Relaxed point defects in WSc2O6 (P2/c)

Each is one defect in a periodic cell, named by the atoms that it adds and removes. Nearby atoms may have rearranged, and its site needn't be the most stable one. Unless it was free, the lattice is the bulk crystal's, which may come from another functional.

One O vacancy (O47Sc16W8, net moment 2 μB), relaxed in r2SCAN+U:
71
Lattice="7.3374 -5.0848 -0.0016 7.3374 5.0848 -0.0016 -17.4755 0 10.5167" pbc="T T T"
O 2.542 -0.704 0.535
O 9.884 -0.715 0.58
O 6.065 -2.267 0.687
O 5.948 2.841 0.714
Sc 1.263 0.904 0.836
Sc 8.62 0.989 0.878
O 6.649 0.28 1.065
W 5.037 -3.755 1.213
O 3.285 -3.199 1.209
O -0.651 0.229 1.157
W 4.937 1.351 1.19
O 3.179 1.895 1.292
O 0.917 -2.674 2.277
O -2.768 -0.124 2.433
O 4.591 -0.139 2.403
Sc 6.601 -1.197 2.511
Sc 2.977 -1.635 2.616
O 0.785 2.396 2.613
Sc -0.667 -1.352 2.654
Sc 2.962 3.56 2.691
O 1.405 -0.204 2.785
O 8.72 -0.114 2.796
O 5.204 -2.727 2.95
O 5.179 2.295 2.945
O 2.799 -3.18 3.972
W 1.148 1.153 4.048
O 2.857 1.901 4.012
W 1.019 -3.793 4.105
O -0.692 0.176 4.171
O 6.647 -0.103 4.278
Sc -2.642 0.927 4.405
Sc 4.747 0.905 4.427
O -0.103 -2.358 4.565
O -3.992 -0.681 4.688
O 3.378 -0.681 4.707
O 1.094 0.8 5.865
O -2.745 -2.759 5.983
O -6.206 0.772 5.95
O -2.674 2.347 5.959
Sc -0.176 -0.916 6.073
Sc -7.48 -0.771 6.255
O -5.581 -1.853 6.377
W -3.8 -1.297 6.433
O -9.462 -0.157 6.441
O -2.131 -0.193 6.367
O -5.528 3.264 6.476
W -3.767 3.793 6.452
O -7.903 -2.322 7.6
O -7.939 2.765 7.576
O -11.563 0.148 7.697
O -4.205 0.122 7.685
Sc -5.818 -3.463 7.874
Sc -2.104 1.334 7.88
Sc -9.496 1.357 7.921
Sc -5.757 1.602 7.873
O -7.383 0.182 8.15
O -0.069 0.159 8.08
O -3.738 -2.344 8.174
O -3.673 2.734 8.181
O -6.047 -1.825 9.274
O -6.043 3.244 9.272
W -7.798 3.788 9.296
W -7.809 -1.295 9.369
O -9.478 -0.219 9.387
O -2.142 -0.187 9.404
Sc -11.443 -0.88 9.641
Sc -4.088 -0.906 9.657
O -8.819 -2.794 9.833
O -8.856 2.321 9.798
O -12.743 0.77 9.955
O -5.308 0.758 9.971
